Relaxed structures from a DFT study of As on Ga's site at the intrinsic stacking fault on (111) in GaP (F-43m)

They can include metastable forms, forms that only their symmetry keeps from distorting, and reference structures, such as a clean host or a free molecule. Many lattices were held, and may come from another functional. Learned potentials proposed many of the starting structures, and made any amorphous part.

A periodic cell with the fault and a point defect at one site (1 As, 95 Ga and 96 P atoms), relaxed in r2SCAN:
192
Lattice="11.5961 -6.695 0 0 13.3901 0 0 0 25.2799" pbc="T T T"
Ga 5.809 -3.353 0.006
Ga 9.686 -3.314 0.044
Ga 3.883 -0.036 0.044
Ga 7.731 0 0
Ga 5.787 3.342 0.006
Ga 1.91 3.381 0.044
Ga 9.623 3.351 0.044
Ga 0 6.708 0.006
Ga 3.865 6.695 0
Ga 7.713 6.659 0.044
Ga 1.974 10.046 0.045
P 0 0 2.189
P 9.684 -3.36 2.392
P 5.798 -3.347 2.366
P 3.844 -0.011 2.392
P 7.731 0.001 2.363
P 1.911 3.335 2.392
P 5.798 3.348 2.366
P 9.664 3.373 2.392
P 0 6.696 2.366
P 3.865 6.695 2.363
P 7.752 6.684 2.392
P 1.932 10.067 2.392
Ga 7.734 -4.465 3.148
Ga 3.862 2.23 3.148
Ga 0 8.931 3.148
Ga 1.833 -1.058 3.152
Ga 5.792 -1.113 3.154
Ga 9.665 -1.122 3.155
Ga 0 2.117 3.152
Ga 7.736 2.236 3.155
Ga 1.932 5.573 3.154
Ga 5.804 5.582 3.155
Ga 9.762 5.637 3.152
Ga 3.86 8.931 3.155
P 7.735 -4.465 5.516
P 1.933 -1.116 5.522
P 5.799 -1.117 5.519
P 9.665 -1.113 5.519
P 0 2.233 5.522
P 3.86 2.229 5.516
P 7.729 2.232 5.519
P 1.931 5.581 5.519
P 5.797 5.578 5.519
P 9.662 5.579 5.522
P 0 8.933 5.516
P 3.867 8.928 5.519
Ga 9.671 -5.583 6.308
Ga 3.86 -2.228 6.304
Ga 7.732 -2.233 6.301
Ga 1.925 1.112 6.308
Ga 5.795 1.116 6.302
Ga 9.665 1.119 6.302
Ga 0 4.459 6.304
Ga 3.864 4.461 6.302
Ga 7.735 4.467 6.304
Ga 1.931 7.814 6.302
Ga 5.801 7.811 6.302
Ga 0 11.168 6.308
P 9.662 -5.578 8.673
P 3.867 -2.232 8.671
P 7.731 -2.231 8.668
P 1.933 1.117 8.673
P 5.797 1.116 8.668
P 9.663 1.118 8.668
P 0 4.466 8.67
P 3.864 4.463 8.668
P 7.729 4.463 8.671
P 1.932 7.813 8.668
P 5.799 7.811 8.668
P 0 11.159 8.673
Ga 5.799 -3.347 9.46
Ga 9.664 -3.346 9.46
Ga 0 0.001 9.462
Ga 3.865 0 9.46
Ga 7.731 0.001 9.457
Ga 1.932 3.348 9.46
Ga 5.797 3.348 9.46
Ga 9.663 3.349 9.46
Ga 0 6.697 9.46
Ga 3.865 6.696 9.457
Ga 7.731 6.696 9.46
Ga 1.933 10.044 9.46
P 5.798 -3.347 11.838
P 9.662 -3.347 11.838
P 0 0.001 11.84
P 3.865 0.002 11.838
P 7.73 0.001 11.835
P 1.933 3.348 11.838
P 5.797 3.348 11.837
P 9.663 3.348 11.838
P 0 6.696 11.838
P 3.865 6.696 11.835
P 7.73 6.697 11.838
P 1.932 10.043 11.838
Ga 9.663 -5.578 12.632
Ga 3.864 -2.23 12.627
Ga 7.73 -2.23 12.63
Ga 1.932 1.117 12.632
Ga 5.798 1.116 12.63
Ga 9.662 1.116 12.63
Ga -0.001 4.463 12.627
Ga 3.865 4.465 12.63
Ga 7.731 4.465 12.627
Ga 1.933 7.811 12.63
Ga 5.796 7.811 12.63
Ga -0.001 11.159 12.632
P 9.663 -5.578 15.01
P 3.862 -2.228 15.003
P 7.729 -2.229 15.007
P 1.933 1.117 15.01
P 5.8 1.118 15.007
P 9.663 1.115 15.008
P 0 4.461 15.003
P 3.867 4.466 15.007
P 7.734 4.467 15.003
P 1.933 7.81 15.008
P 5.796 7.813 15.008
P 0 11.159 15.01
Ga 5.792 -3.343 15.789
Ga 9.663 -3.345 15.794
Ga 0 0.001 15.8
Ga 3.867 0.002 15.794
Ga 7.731 0.001 15.798
Ga 9.663 3.348 15.794
Ga 1.934 3.35 15.794
Ga 5.804 3.352 15.789
Ga 0 6.69 15.789
Ga 3.865 6.696 15.798
Ga 7.729 6.697 15.794
Ga 1.934 10.043 15.794
P 5.786 -3.34 18.153
P 9.661 -3.345 18.16
P 0 0.001 18.167
P 3.868 0.002 18.16
P 7.731 0.001 18.165
P 1.935 3.35 18.16
P 9.663 3.346 18.16
P 5.81 3.355 18.153
P 0 6.682 18.153
P 3.865 6.696 18.165
P 7.728 6.697 18.16
P 1.933 10.041 18.16
Ga 7.718 -4.455 18.924
Ga 1.937 -1.118 18.946
Ga 0 2.238 18.946
Ga 3.879 2.24 18.924
Ga 9.659 5.578 18.946
Ga 0 8.912 18.924
Ga 5.799 -1.113 18.953
Ga 9.662 -1.116 18.953
Ga 7.733 2.231 18.953
Ga 1.935 5.579 18.953
Ga 5.798 5.582 18.953
Ga 3.864 8.926 18.953
P 7.69 -4.439 21.285
P 1.938 -1.118 21.313
P 5.798 -1.112 21.323
P 9.661 -1.118 21.323
P 0 2.238 21.313
P 7.735 2.231 21.323
P 3.907 2.255 21.285
P 1.936 5.577 21.323
P 5.799 5.583 21.323
P 9.658 5.577 21.313
P 0 8.88 21.285
P 3.862 8.926 21.323
Ga 9.613 -5.549 22.054
Ga 3.867 -2.232 22.105
Ga 7.729 -2.226 22.113
Ga 1.984 1.146 22.053
Ga 5.805 1.116 22.113
Ga 9.661 1.111 22.113
Ga 0 4.465 22.105
Ga 3.868 4.469 22.113
Ga 7.73 4.463 22.105
Ga 1.936 7.806 22.114
Ga 5.792 7.811 22.113
Ga 0 11.101 22.054
As 0 0 24.02
P 9.6 -5.542 24.455
P 3.878 -2.238 24.477
P 7.742 -2.24 24.483
P 5.785 1.112 24.483
P 9.666 1.13 24.483
P 1.997 1.153 24.454
P 0 4.478 24.477
P 3.854 4.454 24.483
P 7.719 4.457 24.477
P 1.93 7.825 24.483
P 5.811 7.806 24.483
P 0.001 11.085 24.455

A periodic cell with the fault and a point defect at one site (1 As, 95 Ga and 96 P atoms), relaxed in r2SCAN:
192
Lattice="11.5961 -6.695 0 0 13.3901 0 0 0 25.2799" pbc="T T T"
P 5.799 3.347 2.35
P 0.001 6.694 2.35
P 5.798 -3.347 2.35
P 9.664 -3.348 2.351
P 3.868 -0.001 2.351
P 7.732 0 2.351
P 1.934 3.347 2.351
P 9.664 3.346 2.352
P 3.866 6.694 2.351
P 7.73 6.695 2.351
P 1.935 10.041 2.352
P 0.002 13.387 2.511
Ga 7.73 -4.463 3.14
Ga 5.801 -1.116 3.142
Ga 9.664 -1.115 3.141
Ga 3.867 2.231 3.141
Ga 7.731 2.23 3.142
Ga 1.934 5.58 3.142
Ga 5.797 5.578 3.142
Ga 0.001 8.925 3.141
Ga 3.868 8.924 3.142
Ga 1.955 -1.129 3.172
Ga 0.001 2.253 3.17
Ga 9.644 5.566 3.171
P 7.732 -4.465 5.507
P 1.947 -1.124 5.531
P 5.801 -1.119 5.509
P 9.666 -1.115 5.508
P 0.001 2.244 5.529
P 3.867 2.23 5.507
P 7.73 2.23 5.509
P 1.933 5.58 5.508
P 5.798 5.576 5.509
P 9.652 5.571 5.53
P 0.001 8.926 5.507
P 3.869 8.925 5.509
Ga 9.664 -5.58 6.298
Ga 3.877 -2.238 6.313
Ga 7.734 -2.232 6.295
Ga 1.935 1.115 6.298
Ga 5.799 1.113 6.296
Ga 9.664 1.116 6.295
Ga 0.002 4.472 6.311
Ga 3.865 4.463 6.296
Ga 7.723 4.457 6.312
Ga 1.936 7.811 6.295
Ga 5.8 7.808 6.296
Ga 0.002 11.156 6.298
P 9.665 -5.58 8.663
P 3.874 -2.237 8.673
P 7.735 -2.234 8.661
P 1.936 1.115 8.663
P 5.8 1.113 8.661
P 9.666 1.115 8.661
P 0.003 4.468 8.672
P 3.867 4.462 8.661
P 7.728 4.458 8.672
P 1.936 7.81 8.661
P 5.802 7.808 8.661
P 0.003 11.155 8.663
Ga 5.807 -3.352 9.461
Ga 9.667 -3.349 9.456
Ga 0.003 -0.002 9.453
Ga 3.869 -0.002 9.456
Ga 7.733 -0.002 9.454
Ga 1.936 3.347 9.456
Ga 5.796 3.343 9.461
Ga 9.666 3.345 9.456
Ga 0.003 6.699 9.46
Ga 3.868 6.694 9.454
Ga 7.733 6.693 9.456
Ga 1.936 10.04 9.456
P 5.804 -3.35 11.835
P 9.666 -3.349 11.832
P 0.003 -0.001 11.831
P 3.868 -0.001 11.832
P 7.734 -0.002 11.831
P 1.936 3.346 11.832
P 5.799 3.345 11.835
P 9.667 3.346 11.831
P 0.003 6.697 11.835
P 3.869 6.694 11.831
P 7.734 6.694 11.832
P 1.935 10.041 11.832
Ga 9.667 -5.581 12.627
Ga 3.868 -2.233 12.623
Ga 7.735 -2.232 12.628
Ga 1.935 1.115 12.627
Ga 5.801 1.113 12.628
Ga 9.665 1.115 12.628
Ga 0.003 4.462 12.623
Ga 3.867 4.463 12.628
Ga 7.734 4.462 12.623
Ga 1.937 7.81 12.628
Ga 5.801 7.808 12.628
Ga 0.003 11.157 12.627
P 9.668 -5.58 15.002
P 3.867 -2.231 14.998
P 7.735 -2.232 15.003
P 1.937 1.115 15.003
P 5.803 1.115 15.003
P 9.667 1.115 15.003
P 0.004 4.461 14.998
P 3.87 4.464 15.003
P 7.737 4.464 14.998
P 1.937 7.81 15.003
P 5.802 7.81 15.003
P 0.004 11.158 15.003
Ga 5.799 -3.346 15.787
Ga 9.668 -3.348 15.79
Ga 0.004 0 15.793
Ga 3.87 -0.001 15.791
Ga 7.735 0 15.794
Ga 1.937 3.348 15.791
Ga 5.806 3.349 15.787
Ga 9.667 3.347 15.79
Ga 0.004 6.691 15.788
Ga 3.87 6.695 15.794
Ga 7.735 6.694 15.79
Ga 1.937 10.042 15.791
P 5.793 -3.343 18.15
P 5.807 3.352 18.15
P 9.664 -3.347 18.155
P 0.001 0 18.159
P 3.867 0.002 18.155
P 7.733 0 18.159
P 1.936 3.348 18.155
P 9.666 3.347 18.155
P 0.002 6.688 18.151
P 3.867 6.696 18.159
P 7.732 6.697 18.155
P 1.934 10.042 18.155
Ga 7.724 -4.458 18.931
Ga 1.936 -1.116 18.943
Ga 5.798 -1.114 18.945
Ga 9.665 -1.117 18.945
Ga 0.002 2.234 18.942
Ga 3.876 2.237 18.932
Ga 7.734 2.232 18.945
Ga 1.935 5.578 18.945
Ga 5.801 5.581 18.945
Ga 9.663 5.578 18.942
Ga 0.002 8.918 18.933
Ga 3.865 8.928 18.946
P 7.719 -4.455 21.294
P 1.936 -1.116 21.31
P 5.798 -1.114 21.313
P 9.664 -1.116 21.313
P 0 2.234 21.31
P 3.878 2.239 21.293
P 7.733 2.232 21.313
P 1.934 5.579 21.313
P 5.799 5.581 21.313
P 9.662 5.579 21.309
P 0.001 8.915 21.295
P 3.865 8.927 21.313
Ga 9.649 -5.57 22.069
Ga 3.868 -2.232 22.103
Ga 7.731 -2.23 22.102
Ga 1.948 1.125 22.069
Ga 5.799 1.117 22.102
Ga 9.665 1.116 22.102
Ga 0 4.465 22.102
Ga 3.867 4.464 22.102
Ga 7.73 4.463 22.102
Ga 1.933 7.811 22.102
Ga 5.798 7.812 22.102
Ga 0.001 11.145 22.071
P 9.552 -5.516 24.419
P 2.045 1.179 24.419
P 0 11.037 24.422
P 3.867 -2.232 24.471
P 7.721 -2.221 24.47
P 5.812 1.12 24.47
P 9.661 1.104 24.471
P 0 4.465 24.471
P 3.875 4.474 24.47
P 7.729 4.463 24.47
P 1.935 7.799 24.47
P 5.784 7.815 24.471
Ga 5.8 -3.347 25.262
Ga 9.653 -3.321 25.264
As 0.001 0.002 25.269
Ga 3.895 -0.004 25.264
Ga 7.731 0.001 25.261
Ga 5.797 3.348 25.262
Ga 9.646 3.327 25.265
Ga 1.944 3.374 25.263
Ga 0 6.697 25.262
Ga 3.864 6.696 25.262
Ga 7.701 6.691 25.264
Ga 1.951 10.021 25.265
